Relaxed structures from a DFT study of interstitial O at the coincidence interface of tetragonal MoSi2(110) with two sheets of graphene

They can include metastable forms and reference structures, such as a clean host or a free molecule. Learned potentials proposed many of the starting structures, and made any amorphous part.

A slab (C52Mo24OSi48), relaxed in r2SCAN+rVV10 with the first 38 atoms held:
125
Lattice="9.0194 0 0 4.4882 7.8234 0 0 0 30.99" pbc="T T F"
C 7.858 0.377 9.85
C 2.656 0.578 9.848
C 1.267 0.98 9.848
C 7.508 1.781 9.849
C 9.935 2.381 9.847
C 8.547 2.784 9.845
C 5.771 3.59 9.845
C 8.198 4.189 9.836
C 6.811 4.592 9.836
C 10.623 4.79 9.837
C 9.237 5.19 9.842
C 11.661 5.792 9.847
C 5.082 1.182 9.855
C 3.694 1.58 9.854
C 6.119 2.185 9.851
C 3.344 2.985 9.873
C 1.954 3.387 9.86
C 4.384 3.991 9.859
C 4.03 5.392 9.86
C 6.461 5.994 9.852
C 5.07 6.396 9.876
C 8.884 6.595 9.87
C 7.495 6.999 9.852
C 11.312 7.197 9.853
C 9.923 7.601 9.871
C 4.717 7.801 9.863
Si 2.821 0.325 13.205
Si 7.336 0.313 13.216
Si 5.017 1.593 13.217
Si 9.534 1.587 13.218
Si 5.071 4.234 13.215
Si 9.578 4.234 13.225
Si 7.263 5.503 13.223
Si 11.767 5.507 13.202
Mo 2.789 2.919 13.265
Mo 7.305 2.905 13.273
Mo 5.035 6.819 13.263
Mo 9.533 6.828 13.267
C 4.087 0.141 6.486
C 2.699 0.542 6.486
C 6.514 0.742 6.486
C 5.126 1.144 6.486
C 8.941 1.344 6.486
C 7.552 1.746 6.486
C 2.348 1.946 6.486
C 9.979 2.348 6.485
C 4.775 2.548 6.486
C 3.386 2.949 6.487
C 7.201 3.15 6.485
C 5.813 3.551 6.486
C 9.628 3.751 6.485
C 8.24 4.153 6.485
C 3.035 4.353 6.486
C 10.666 4.755 6.486
C 5.462 4.955 6.486
C 4.074 5.356 6.487
C 7.888 5.557 6.485
C 6.5 5.958 6.486
C 10.315 6.159 6.486
C 8.927 6.56 6.486
C 12.742 6.76 6.487
C 11.353 7.162 6.487
C 6.149 7.362 6.486
C 4.761 7.764 6.487
Si 1.679 2.27 15.434
Si 6.189 2.268 15.435
Si 3.899 3.556 15.434
Si 8.408 3.554 15.438
Si 3.922 6.18 15.431
Si 8.431 6.182 15.435
Si 6.143 7.466 15.432
Si 10.652 7.466 15.434
Mo 3.921 0.958 15.472
Mo 8.433 0.954 15.473
Mo 6.165 4.868 15.474
Mo 10.675 4.868 15.473
Si 2.803 0.309 17.716
Si 7.313 0.309 17.716
Si 5.041 1.605 17.715
Si 9.55 1.604 17.716
Mo 2.789 2.913 17.715
Mo 7.298 2.911 17.715
Si 5.046 4.218 17.716
Si 9.557 4.219 17.717
Si 7.284 5.514 17.717
Si 11.794 5.515 17.716
Mo 5.032 6.823 17.716
Mo 9.543 6.824 17.715
Mo 3.919 0.961 19.973
Mo 8.43 0.963 19.974
Si 1.672 2.264 19.974
Si 6.18 2.265 19.981
Si 3.906 3.558 19.981
Si 8.415 3.559 19.974
Mo 6.168 4.863 19.973
Mo 10.676 4.861 19.974
Si 3.915 6.176 19.97
Si 8.425 6.175 19.972
Si 6.15 7.472 19.971
Si 10.661 7.471 19.971
Si 2.811 0.312 22.243
Si 7.33 0.302 22.246
Mo 2.801 2.919 22.244
Mo 7.286 2.905 22.244
Si 7.276 5.511 22.243
Si 11.776 5.522 22.246
Mo 5.035 6.822 22.2
Mo 9.54 6.825 22.2
Si 5.03 1.586 22.261
Si 9.551 1.601 22.259
Si 5.057 4.237 22.261
Si 9.556 4.223 22.259
Mo 3.922 0.916 24.416
Mo 8.466 0.942 24.402
Mo 6.164 4.907 24.416
Mo 10.64 4.882 24.402
Si 8.405 6.2 24.45
Si 6.335 2.097 24.459
Si 3.752 3.726 24.459
Si 3.934 6.218 24.498
Si 6.17 7.447 24.45
Si 10.641 7.428 24.498
Si 1.681 2.283 24.552
Si 8.406 3.54 24.552
O 5.044 2.912 25.323

A slab (C52Mo24OSi48), relaxed in r2SCAN+rVV10 with the first 38 atoms held:
125
Lattice="9.0194 0 0 4.4882 7.8234 0 0 0 30.99" pbc="T T F"
C 7.858 0.377 9.85
C 2.656 0.578 9.848
C 1.267 0.98 9.848
C 7.508 1.781 9.849
C 9.935 2.381 9.847
C 8.547 2.784 9.845
C 5.771 3.59 9.845
C 8.198 4.189 9.836
C 6.811 4.592 9.836
C 10.623 4.79 9.837
C 9.237 5.19 9.842
C 11.661 5.792 9.847
C 5.082 1.182 9.855
C 3.694 1.58 9.854
C 6.119 2.185 9.851
C 3.344 2.985 9.873
C 1.954 3.387 9.86
C 4.384 3.991 9.859
C 4.03 5.392 9.86
C 6.461 5.994 9.852
C 5.07 6.396 9.876
C 8.884 6.595 9.87
C 7.495 6.999 9.852
C 11.312 7.197 9.853
C 9.923 7.601 9.871
C 4.717 7.801 9.863
Si 2.821 0.325 13.205
Si 7.336 0.313 13.216
Si 5.017 1.593 13.217
Si 9.534 1.587 13.218
Si 5.071 4.234 13.215
Si 9.578 4.234 13.225
Si 7.263 5.503 13.223
Si 11.767 5.507 13.202
Mo 2.789 2.919 13.265
Mo 7.305 2.905 13.273
Mo 5.035 6.819 13.263
Mo 9.533 6.828 13.267
O 7.103 5.728 5.008
C 7.84 5.514 6.232
C 6.363 5.941 6.23
C 4.008 0.106 6.47
C 2.598 0.51 6.472
C 6.424 0.716 6.52
C 5.037 1.115 6.504
C 8.844 1.323 6.535
C 7.46 1.72 6.517
C 2.254 1.911 6.518
C 9.889 2.309 6.535
C 4.677 2.517 6.504
C 3.289 2.915 6.521
C 7.116 3.121 6.471
C 5.706 3.526 6.468
C 9.536 3.71 6.522
C 8.165 4.081 6.457
C 2.928 4.317 6.534
C 10.573 4.721 6.523
C 5.326 4.902 6.457
C 3.97 5.319 6.523
C 10.232 6.136 6.523
C 8.876 6.554 6.458
C 12.648 6.734 6.524
C 11.274 7.138 6.534
C 6.038 7.373 6.459
C 4.666 7.744 6.524
Si 1.679 2.269 15.435
Si 6.189 2.268 15.436
Si 3.899 3.556 15.435
Si 8.409 3.554 15.438
Si 3.922 6.18 15.432
Si 8.431 6.182 15.436
Si 6.143 7.466 15.433
Si 10.652 7.466 15.434
Mo 3.92 0.958 15.471
Mo 8.432 0.954 15.472
Mo 6.165 4.867 15.473
Mo 10.676 4.868 15.472
Si 2.802 0.308 17.717
Si 7.312 0.307 17.717
Si 5.04 1.604 17.717
Si 9.55 1.603 17.717
Mo 2.789 2.912 17.714
Mo 7.299 2.911 17.714
Si 5.046 4.219 17.718
Si 9.557 4.22 17.718
Si 7.285 5.516 17.718
Si 11.795 5.516 17.717
Mo 5.033 6.823 17.713
Mo 9.542 6.824 17.713
Mo 3.921 0.956 19.97
Mo 8.431 0.956 19.97
Si 1.67 2.264 19.976
Si 6.18 2.264 19.976
Si 3.907 3.559 19.976
Si 8.417 3.559 19.976
Mo 6.166 4.867 19.971
Mo 10.675 4.868 19.97
Si 3.914 6.175 19.976
Si 8.424 6.176 19.976
Si 6.151 7.471 19.976
Si 10.661 7.471 19.976
Mo 2.789 2.912 22.215
Mo 7.298 2.912 22.215
Mo 5.033 6.823 22.215
Mo 9.543 6.823 22.215
Si 2.812 0.313 22.255
Si 7.322 0.313 22.255
Si 5.031 1.598 22.255
Si 9.54 1.598 22.255
Si 5.056 4.225 22.256
Si 9.566 4.225 22.256
Si 7.275 5.51 22.256
Si 11.785 5.51 22.255
Mo 3.921 0.956 24.41
Mo 8.431 0.956 24.41
Mo 6.166 4.867 24.41
Mo 10.675 4.867 24.41
Si 1.69 2.275 24.489
Si 6.2 2.275 24.489
Si 3.887 3.548 24.489
Si 8.397 3.548 24.489
Si 3.934 6.187 24.489
Si 8.444 6.187 24.489
Si 6.131 7.459 24.489
Si 10.641 7.46 24.489

A slab (C52Mo24Si48), relaxed in r2SCAN+rVV10 with the first 38 atoms held:
124
Lattice="9.0194 0 0 4.4882 7.8234 0 0 0 30.99" pbc="T T F"
C 7.858 0.377 9.85
C 2.656 0.578 9.848
C 1.267 0.98 9.848
C 7.508 1.781 9.849
C 9.935 2.381 9.847
C 8.547 2.784 9.845
C 5.771 3.59 9.845
C 8.198 4.189 9.836
C 6.811 4.592 9.836
C 10.623 4.79 9.837
C 9.237 5.19 9.842
C 11.661 5.792 9.847
C 5.082 1.182 9.855
C 3.694 1.58 9.854
C 6.119 2.185 9.851
C 3.344 2.985 9.873
C 1.954 3.387 9.86
C 4.384 3.991 9.859
C 4.03 5.392 9.86
C 6.461 5.994 9.852
C 5.07 6.396 9.876
C 8.884 6.595 9.87
C 7.495 6.999 9.852
C 11.312 7.197 9.853
C 9.923 7.601 9.871
C 4.717 7.801 9.863
Si 2.821 0.325 13.205
Si 7.336 0.313 13.216
Si 5.017 1.593 13.217
Si 9.534 1.587 13.218
Si 5.071 4.234 13.215
Si 9.578 4.234 13.225
Si 7.263 5.503 13.223
Si 11.767 5.507 13.202
Mo 2.789 2.919 13.265
Mo 7.305 2.905 13.273
Mo 5.035 6.819 13.263
Mo 9.533 6.828 13.267
C 4.036 0.089 6.494
C 2.648 0.491 6.494
C 6.463 0.691 6.494
C 5.075 1.093 6.494
C 8.889 1.293 6.494
C 7.501 1.694 6.494
C 2.297 1.895 6.494
C 9.928 2.296 6.494
C 4.723 2.496 6.494
C 3.335 2.898 6.495
C 7.15 3.098 6.493
C 5.762 3.5 6.494
C 9.577 3.7 6.493
C 8.188 4.102 6.493
C 2.984 4.302 6.495
C 10.615 4.703 6.494
C 5.411 4.904 6.494
C 4.022 5.305 6.495
C 7.837 5.505 6.493
C 6.449 5.907 6.494
C 10.264 6.107 6.494
C 8.876 6.509 6.495
C 12.691 6.709 6.495
C 11.302 7.111 6.495
C 6.098 7.311 6.494
C 4.71 7.712 6.495
Si 1.679 2.269 15.435
Si 6.189 2.267 15.436
Si 3.899 3.556 15.435
Si 8.409 3.554 15.438
Si 3.922 6.18 15.432
Si 8.431 6.182 15.437
Si 6.143 7.466 15.433
Si 10.652 7.466 15.434
Mo 3.92 0.958 15.471
Mo 8.432 0.954 15.472
Mo 6.165 4.867 15.474
Mo 10.676 4.868 15.472
Si 2.802 0.308 17.717
Si 7.312 0.307 17.717
Si 5.04 1.604 17.717
Si 9.55 1.603 17.718
Mo 2.788 2.912 17.714
Mo 7.298 2.911 17.714
Si 5.046 4.219 17.718
Si 9.557 4.219 17.718
Si 7.284 5.515 17.718
Si 11.795 5.515 17.717
Mo 5.033 6.823 17.714
Mo 9.542 6.823 17.713
Mo 3.921 0.955 19.971
Mo 8.431 0.955 19.971
Si 1.67 2.263 19.977
Si 6.18 2.263 19.977
Si 3.907 3.559 19.977
Si 8.417 3.559 19.977
Mo 6.166 4.867 19.971
Mo 10.675 4.867 19.971
Si 3.914 6.175 19.976
Si 8.424 6.175 19.977
Si 6.151 7.47 19.976
Si 10.661 7.471 19.976
Mo 2.788 2.911 22.215
Mo 7.298 2.911 22.216
Mo 5.033 6.823 22.215
Mo 9.542 6.823 22.215
Si 2.812 0.313 22.256
Si 7.322 0.313 22.256
Si 5.031 1.597 22.256
Si 9.54 1.597 22.256
Si 5.056 4.224 22.256
Si 9.566 4.224 22.256
Si 7.275 5.509 22.256
Si 11.784 5.509 22.256
Mo 3.921 0.955 24.41
Mo 8.431 0.955 24.41
Mo 6.166 4.867 24.41
Mo 10.675 4.867 24.41
Si 1.69 2.275 24.49
Si 6.2 2.275 24.489
Si 3.887 3.547 24.489
Si 8.397 3.547 24.489
Si 3.934 6.186 24.489
Si 8.444 6.186 24.489
Si 6.131 7.459 24.489
Si 10.641 7.459 24.489
